Relaxed crystal structures

LaMnPO (P4/nmm), relaxed in r2SCAN:
{"group": "P4/nmm", "origin": 2, "cell": {"a": 4.053, "c": 8.871}, "sites": [["La", "2c", 0.25, 0.25, 0.1387], ["Mn", "2b", 0.75, 0.25, 0.5], ["P", "2c", 0.25, 0.25, 0.6542], ["O", "2a", 0.75, 0.25, 0]]}

LaMnON (Pmmn), relaxed in r2SCAN:
{"group": "Pmmn", "origin": 2, "cell": {"a": 3.685, "b": 4.037, "c": 8.426}, "sites": [["La", "2a", 0.25, 0.25, 0.1573], ["Mn", "2a", 0.25, 0.25, 0.5376], ["O", "2b", 0.25, 0.75, 0.0294], ["N", "2b", 0.25, 0.75, 0.6085]]}

NaLaTc2O6 (R32), relaxed in r2SCAN:
{"group": "R32", "cell": {"a": 5.555, "c": 13.403}, "sites": [["La", "3a", 0, 0, 0], ["Na", "3b", 0, 0, 0.5], ["Tc", "6c", 0, 0, 0.2492], ["O", "9d", 0.5689, 0, 0], ["O", "9e", 0.4302, 0, 0.5]]}

NaLaTc2O6 (R32), relaxed in HSE06:
{"group": "R32", "cell": {"a": 5.537, "c": 13.384}, "sites": [["La", "3a", 0, 0, 0], ["Na", "3b", 0, 0, 0.5], ["Tc", "6c", 0, 0, 0.2493], ["O", "9d", 0.5688, 0, 0], ["O", "9e", 0.4325, 0, 0.5]]}

LaMnPO (P4/nmm), relaxed in HSE06:
{"group": "P4/nmm", "origin": 2, "cell": {"a": 4.08, "c": 8.934}, "sites": [["La", "2c", 0.25, 0.25, 0.1349], ["Mn", "2b", 0.75, 0.25, 0.5], ["P", "2c", 0.25, 0.25, 0.6606], ["O", "2a", 0.75, 0.25, 0]]}

LaCrOS (P4/nmm), relaxed in r2SCAN:
{"group": "P4/nmm", "origin": 2, "cell": {"a": 4.045, "c": 8.68}, "sites": [["La", "2c", 0.25, 0.25, 0.1426], ["Cr", "2b", 0.75, 0.25, 0.5], ["S", "2c", 0.25, 0.25, 0.6642], ["O", "2a", 0.75, 0.25, 0]]}

LaCrOSe (P4/nmm), relaxed in r2SCAN:
{"group": "P4/nmm", "origin": 2, "cell": {"a": 4.12, "c": 8.977}, "sites": [["La", "2c", 0.25, 0.25, 0.1346], ["Cr", "2b", 0.75, 0.25, 0.5], ["Se", "2c", 0.25, 0.25, 0.6766], ["O", "2a", 0.75, 0.25, 0]]}

LaMnON (R-3m), relaxed in r2SCAN:
{"group": "R-3m", "cell": {"a": 3.815, "c": 28.516}, "sites": [["La", "6c", 0, 0, 0.1095], ["Mn", "6c", 0, 0, 0.6909], ["N", "6c", 0, 0, 0.3792], ["O", "6c", 0, 0, 0.8017]]}

LaCrOTe (P4/nmm), relaxed in r2SCAN:
{"group": "P4/nmm", "origin": 2, "cell": {"a": 4.24, "c": 9.566}, "sites": [["La", "2c", 0.25, 0.25, 0.1208], ["Cr", "2b", 0.75, 0.25, 0.5], ["Te", "2c", 0.25, 0.25, 0.6863], ["O", "2a", 0.75, 0.25, 0]]}
